Relaxed structures from a DFT study of Si(OEt)4 adsorbed on bare CoSi2(111), ending in a Si-Co-Si trilayer

They can include metastable forms and reference structures, such as a clean host or a free molecule. Learned potentials proposed many of the starting structures, and made any amorphous part.

A slab (C8Co27H20O4Si55), relaxed in r2SCAN+rVV10 with the first 27 atoms held:
114
Lattice="11.2586 0 0 -5.6293 9.7502 0 0 0 32" pbc="T T F"
Si 0 0 5
Si 3.753 0 5
Si 7.506 0 5
Si -1.876 3.25 5
Si 1.876 3.25 5
Si 5.629 3.25 5
Si -3.753 6.5 5
Si 0 6.5 5
Si 3.753 6.5 5
Co 0 2.167 5.766
Co 3.753 2.167 5.766
Co 7.506 2.167 5.766
Co -1.876 5.417 5.766
Co 1.876 5.417 5.766
Co 5.629 5.417 5.766
Co -3.753 8.667 5.766
Co 0 8.667 5.766
Co 3.753 8.667 5.766
Si 1.876 1.083 6.532
Si 5.629 1.083 6.532
Si 9.382 1.083 6.532
Si 0 4.333 6.532
Si 3.753 4.333 6.532
Si 7.506 4.333 6.532
Si -1.876 7.583 6.532
Si 1.876 7.583 6.532
Si 5.629 7.583 6.532
Si 0.001 2.166 8.034
Si 7.512 2.154 8.039
Si -1.862 5.416 8.039
Si 1.87 5.41 8.043
Si 5.636 5.412 8.046
Si 3.755 8.677 8.043
Si 3.746 2.162 8.05
Si -3.752 8.675 8.051
Si 0.008 8.663 8.051
Co 1.873 1.086 8.839
Co 5.628 1.073 8.84
Co 9.389 1.088 8.841
Co 0 4.324 8.842
Co 3.751 4.333 8.849
Co 7.527 4.321 8.83
Co -1.868 7.589 8.84
Co 1.884 7.58 8.841
Co 5.628 7.585 8.848
Si 5.634 3.243 9.543
Si -3.745 6.499 9.541
Si 0.005 0.001 9.611
Si 3.747 0.004 9.629
Si -1.863 3.242 9.643
Si 1.879 3.244 9.612
Si 0.006 6.498 9.583
Si 3.754 6.5 9.629
Si 1.881 9.747 9.589
Si 1.864 1.091 11.137
Si 5.614 1.074 11.146
Si 9.396 1.087 11.129
Si 0.006 4.318 11.13
Si 7.547 4.308 11.113
Si -1.876 7.602 11.147
Si 1.9 7.572 11.136
Si 3.749 4.348 11.15
Si 5.615 7.581 11.15
Co 5.646 3.255 11.807
Co 7.509 6.484 11.804
Co 1.892 3.248 11.905
Co 0.003 6.512 11.861
Co 3.753 6.502 11.939
Co -5.62 9.739 11.902
Co 1.868 9.744 11.868
Co 3.718 0.018 11.971
Co -1.859 3.24 11.956
Si 7.509 2.158 12.52
Si -1.87 5.418 12.511
Si 5.65 5.405 12.487
Si -0.005 8.672 12.534
Si 0.018 2.156 12.581
Si 3.786 2.19 12.555
Si 1.856 5.419 12.555
Si -3.759 8.628 12.553
Si 3.741 8.688 12.558
O 4.034 1.837 14.305
O -3.335 8.589 14.304
O -0.332 8.865 14.324
Si -1.859 9.74 14.299
H 3.817 4.584 14.684
H 5.419 7.434 14.677
H 5.664 2.968 14.854
H -3.516 6.618 14.868
H 1.535 8.293 14.919
H -0.054 6.365 15.242
C 4.692 2.708 15.285
C -3.777 7.594 15.287
C 0.563 8.413 15.404
C 3.87 3.939 15.563
C 6.004 7.697 15.56
H 2.852 3.689 15.864
H 5.716 8.701 15.876
O 3.715 0.017 15.972
C 0.059 7.132 16.01
H 0.611 9.232 16.12
H 4.841 2.086 16.166
H -3.173 7.782 16.172
H 1.69 0.32 16.307
H 4.344 4.508 16.367
H 5.744 6.993 16.355
H -0.895 7.289 16.512
C 2.662 0.605 16.723
H 2.721 1.696 16.66
H 0.783 6.776 16.747
C 2.778 0.164 18.165
H -2.944 8.829 18.251
H 3.747 0.455 18.575
H 1.994 0.624 18.768

A slab (C8Co27H20O4Si55), relaxed in r2SCAN+rVV10 with the first 27 atoms held:
114
Lattice="11.2586 0 0 -5.6293 9.7502 0 0 0 32" pbc="T T F"
Si 0 0 5
Si 3.753 0 5
Si 7.506 0 5
Si -1.876 3.25 5
Si 1.876 3.25 5
Si 5.629 3.25 5
Si -3.753 6.5 5
Si 0 6.5 5
Si 3.753 6.5 5
Co 0 2.167 5.766
Co 3.753 2.167 5.766
Co 7.506 2.167 5.766
Co -1.876 5.417 5.766
Co 1.876 5.417 5.766
Co 5.629 5.417 5.766
Co -3.753 8.667 5.766
Co 0 8.667 5.766
Co 3.753 8.667 5.766
Si 1.876 1.083 6.532
Si 5.629 1.083 6.532
Si 9.382 1.083 6.532
Si 0 4.333 6.532
Si 3.753 4.333 6.532
Si 7.506 4.333 6.532
Si -1.876 7.583 6.532
Si 1.876 7.583 6.532
Si 5.629 7.583 6.532
Si 0.01 2.172 8.042
Si 3.761 2.154 8.034
Si 7.5 2.165 8.038
Si -1.868 5.415 8.039
Si 1.872 5.406 8.043
Si 5.639 5.398 8.048
Si -3.732 8.674 8.046
Si -0.005 8.676 8.038
Si 3.749 8.675 8.051
Co 1.89 1.086 8.841
Co 5.629 1.083 8.842
Co 9.383 1.089 8.845
Co 3.756 4.313 8.837
Co 7.516 4.325 8.842
Co -1.865 7.584 8.843
Co 1.869 7.585 8.846
Co 5.638 7.582 8.84
Co 0.004 4.332 8.853
Si 3.753 6.491 9.525
Si 0.006 0.007 9.584
Si 7.506 0.003 9.618
Si 1.877 3.245 9.644
Si 5.637 3.244 9.639
Si -1.869 3.253 9.645
Si -3.737 6.493 9.613
Si -0.003 6.495 9.647
Si -1.869 9.749 9.648
Si 1.891 1.088 11.131
Si 5.634 1.083 11.134
Si 9.383 1.098 11.146
Si 0.005 4.33 11.144
Si 3.753 4.301 11.129
Si 7.529 4.322 11.13
Si -1.859 7.581 11.133
Si 1.861 7.589 11.152
Si 5.651 7.585 11.154
Co 3.759 6.495 11.791
Co 3.758 0.003 11.948
Co 1.888 3.241 11.949
Co -1.868 3.251 11.949
Co 5.63 3.25 11.942
Co -3.74 6.499 11.906
Co 1.892 9.748 11.914
Co 5.623 9.748 11.868
Co 0.002 6.5 11.951
Si 1.883 5.419 12.537
Si 5.643 5.419 12.489
Si -3.753 8.671 12.534
Si 0.009 2.162 12.57
Si 3.76 2.161 12.611
Si 7.502 2.173 12.575
Si -1.879 5.416 12.603
Si 3.757 8.643 12.588
Si -0.001 8.672 12.586
H 3.726 4.452 14.688
O 3.741 8.446 14.658
H 2.018 9.554 14.665
H 9.501 1.427 14.847
O 4.952 6.043 15.084
H -3.396 7.099 15.206
C 2.83 9.372 15.369
H -2.637 9.472 15.404
H 5.943 3.639 15.494
O 6.238 8.334 15.501
C 4.213 4.899 15.559
Si 4.828 7.563 15.601
C 9.164 0.898 15.74
C -3.79 7.759 15.985
C 5.166 3.924 16.205
H 2.446 8.826 16.23
H 8.466 1.549 16.272
H 3.438 5.228 16.256
C -2.823 8.873 16.298
H 10.031 0.719 16.379
H 4.626 3.022 16.502
H -1.872 8.453 16.632
H -3.993 7.148 16.875
H 5.632 4.363 17.09
O 4.245 7.511 17.114
H -3.215 9.525 17.081
H 5.477 8.945 17.965
C 4.595 8.347 18.216
H 3.764 9.037 18.4
H 5.696 6.817 19.256
C 4.855 7.489 19.433
H 3.977 6.886 19.669
H 5.089 8.117 20.294

The free adsorbate (C8H20O4Si), relaxed in r2SCAN+rVV10:
33
C8H20O4Si
Si -0.002 0.212 -0.771
C 0.709 4.06 -1.201
C 1.056 2.649 -0.792
O 0.016 1.772 -1.222
H -0.229 4.371 -0.74
H 0.596 4.123 -2.283
H 1.495 4.75 -0.891
H 1.175 2.583 0.298
H 2.003 2.336 -1.246
C -0.945 0.342 3.073
C -1.113 0.706 1.617
O -0.08 0.077 0.859
H -1.721 0.816 3.676
H -1.014 -0.738 3.206
H 0.028 0.671 3.439
H -2.091 0.378 1.247
H -1.058 1.793 1.48
C -2.323 -2.295 -0.426
C -1.58 -1.778 -1.641
O -1.302 -0.384 -1.531
H -2.566 -3.352 -0.551
H -1.716 -2.186 0.475
H -3.253 -1.742 -0.284
H -0.647 -2.333 -1.788
H -2.186 -1.904 -2.541
C 1.926 -2.594 0.02
C 2.309 -1.173 -0.331
O 1.345 -0.582 -1.201
H 1.816 -3.195 -0.883
H 2.695 -3.051 0.647
H 0.984 -2.609 0.57
H 2.411 -0.572 0.577
H 3.263 -1.151 -0.864

A slab (C8Co27H20O4Si55), relaxed in rev-vdW-DF2 with the first 27 atoms held:
114
Lattice="11.3464 0 0 -5.6732 9.8263 0 0 0 32.2496" pbc="T T F"
Si 0 0 5.039
Si 3.782 0 5.039
Si 7.564 0 5.039
Si -1.891 3.275 5.039
Si 1.891 3.275 5.039
Si 5.673 3.275 5.039
Si -3.782 6.551 5.039
Si 0 6.551 5.039
Si 3.782 6.551 5.039
Co 0 2.184 5.811
Co 3.782 2.184 5.811
Co 7.565 2.184 5.811
Co -1.891 5.459 5.811
Co 1.891 5.459 5.811
Co 5.673 5.459 5.811
Co -3.782 8.735 5.811
Co 0 8.735 5.811
Co 3.782 8.735 5.811
Si 1.891 1.091 6.583
Si 5.673 1.091 6.583
Si 9.455 1.091 6.583
Si 0 4.367 6.583
Si 3.782 4.367 6.583
Si 7.564 4.367 6.583
Si -1.891 7.642 6.583
Si 1.891 7.642 6.583
Si 5.673 7.642 6.583
Si 0.001 2.182 8.098
Si 3.775 2.175 8.112
Si 7.567 2.161 8.102
Si -1.87 5.465 8.103
Si 1.882 5.454 8.104
Si 5.68 5.453 8.109
Si -3.779 8.745 8.112
Si 0.012 8.729 8.11
Si 3.781 8.745 8.103
Co 1.888 1.094 8.912
Co 5.667 1.073 8.917
Co 9.46 1.095 8.916
Co 7.593 4.349 8.895
Co 0 4.36 8.916
Co 3.78 4.366 8.916
Co 1.9 7.638 8.91
Co 5.672 7.645 8.915
Co -1.877 7.656 8.916
Si 5.68 3.266 9.613
Si -3.772 6.548 9.602
Si 0.005 0.001 9.699
Si 3.773 0.005 9.738
Si -1.871 3.263 9.731
Si 1.894 3.27 9.699
Si 0.008 6.55 9.682
Si 3.781 6.551 9.709
Si 1.895 9.82 9.688
Si 1.872 1.102 11.228
Si 5.653 1.075 11.243
Si 9.467 1.086 11.227
Si 7.616 4.332 11.201
Si 0.011 4.357 11.227
Si 3.779 4.386 11.235
Si 1.919 7.628 11.22
Si 5.653 7.636 11.235
Si -1.888 7.668 11.243
Co 5.695 3.281 11.887
Co 7.568 6.524 11.873
Co 1.913 3.276 12.01
Co 0.004 6.572 11.982
Co 3.782 6.552 12.037
Co -5.663 9.807 12.009
Co 1.877 9.812 11.989
Co 3.732 0.024 12.108
Co -1.867 3.26 12.061
Si 5.694 5.446 12.605
Si -1.883 5.459 12.643
Si 0.024 2.168 12.719
Si 3.827 2.224 12.678
Si 7.567 2.173 12.656
Si 1.873 5.463 12.702
Si -3.798 8.67 12.673
Si -0.006 8.742 12.682
Si 3.768 8.751 12.709
Si 3.77 0.004 14.439
O 4.111 1.882 14.437
O -3.365 8.574 14.425
O -0.362 8.966 14.507
H 3.928 4.644 14.806
H 5.467 7.452 14.842
H -3.542 6.579 14.944
H 5.771 2.986 14.998
H 1.539 8.541 15.15
C 4.779 2.745 15.419
H 0.095 6.471 15.405
C -3.784 7.556 15.395
C 0.538 8.574 15.609
C 3.981 3.999 15.696
C 6.09 7.657 15.725
H 2.954 3.768 16.015
O 3.627 0.065 16.115
H 5.823 8.65 16.115
C 0.126 7.242 16.189
H 1.578 0.444 16.265
H 4.907 2.118 16.312
H -3.146 7.718 16.273
H 0.5 9.387 16.345
H 4.477 4.571 16.497
H 5.844 6.904 16.492
H -0.86 7.31 16.67
C 2.524 0.682 16.783
H 2.634 1.78 16.75
H 0.861 6.934 16.949
C 2.483 0.208 18.223
H -3.349 8.948 18.28
H 3.429 0.444 18.733
H 1.664 0.705 18.764

A slab (C8Co27H20O4Si55), relaxed in vdW-DF2 with the first 27 atoms held:
114
Lattice="11.6053 0 0 -5.8027 10.0505 0 0 0 32.9856" pbc="T T F"
Si 0 0 5.154
Si 3.869 0 5.154
Si 7.737 0 5.154
Si -1.934 3.35 5.154
Si 1.934 3.35 5.154
Si 5.802 3.35 5.154
Si -3.869 6.7 5.154
Si 0 6.7 5.154
Si 3.869 6.7 5.154
Co 0 2.234 5.944
Co 3.869 2.234 5.944
Co 7.737 2.234 5.944
Co -1.934 5.584 5.944
Co 1.934 5.584 5.944
Co 5.802 5.584 5.944
Co -3.869 8.934 5.944
Co 0 8.934 5.944
Co 3.869 8.934 5.944
Si 1.934 1.116 6.733
Si 5.802 1.116 6.733
Si 9.671 1.116 6.733
Si 0 4.466 6.733
Si 3.869 4.466 6.733
Si 7.737 4.466 6.733
Si -1.934 7.817 6.733
Si 1.934 7.817 6.733
Si 5.802 7.817 6.733
Si 0.018 2.235 8.289
Si 3.866 2.24 8.277
Si 7.704 2.187 8.293
Si -1.904 5.605 8.291
Si 1.924 5.576 8.275
Si 5.812 5.576 8.29
Si -3.85 8.947 8.289
Si 0.026 8.912 8.27
Si 3.865 8.939 8.286
Co 1.965 1.12 9.133
Co 9.668 1.123 9.118
Co 7.765 4.442 9.093
Co 0.006 4.468 9.135
Co 3.863 4.47 9.107
Co 1.944 7.8 9.11
Co 5.808 7.823 9.115
Co -1.903 7.85 9.144
Co 5.75 1.065 9.164
Si 5.805 3.341 9.828
Si -3.852 6.701 9.807
Si 0.012 0.004 9.885
Si 3.875 6.7 9.927
Si 1.937 10.033 9.898
Si -1.91 3.341 9.955
Si 1.944 3.352 9.956
Si 0.015 6.701 9.966
Si -1.973 10.031 10.1
Si 1.928 1.138 11.501
Si 9.673 1.11 11.495
Si 7.783 4.393 11.471
Si 0.036 4.476 11.51
Si 3.884 4.499 11.468
Si -1.923 7.822 11.536
Si 1.992 7.783 11.469
Si 5.816 7.808 11.511
Si 5.729 1.043 11.555
Co 5.818 3.305 12.149
Co 7.767 6.631 12.114
Co 0.026 0.008 12.219
Co 1.911 10.031 12.238
Co -1.896 3.335 12.322
Co 1.991 3.36 12.327
Co 0.033 6.739 12.337
Co 3.895 6.694 12.296
Co -2.078 9.999 12.623
Si 5.817 5.529 12.892
Si 0.032 2.239 13.016
Si 7.765 2.226 12.973
Si 3.914 2.288 12.996
Si -1.902 5.574 12.976
Si 0.021 8.934 13.038
Si 3.853 8.944 12.988
Si 1.942 5.593 13.059
Si -4.008 8.749 13.165
Si 4.087 0.209 14.836
O -4.479 8.533 14.773
O 4.343 1.964 14.911
O -0.174 9.455 14.992
H 7.449 6.507 15.191
H 4.024 4.664 15.425
H 5.983 3.09 15.537
C -4.295 7.451 15.726
H 1.754 9.33 15.728
H 0.685 7.051 15.942
C 5.013 2.805 15.951
H 5.186 7.155 16.044
C 0.75 9.206 16.138
C 4.162 4.019 16.294
H -3.389 7.655 16.306
H 1.407 0.203 16.402
O -2.33 9.966 16.355
C 6.08 7.375 16.632
H 2.36 1.657 16.723
H 3.18 3.724 16.67
C 0.522 7.811 16.708
H 5.161 2.152 16.812
C 2.292 0.582 16.914
H 0.56 9.988 16.873
H 4.669 4.6 17.069
H -0.495 7.715 17.093
H 5.923 8.319 17.16
H 6.215 6.584 17.377
H 1.226 7.635 17.526
C 2.243 0.3 18.412
H -3.622 9.277 18.601
H 3.136 0.686 18.91
H 1.365 0.781 18.852
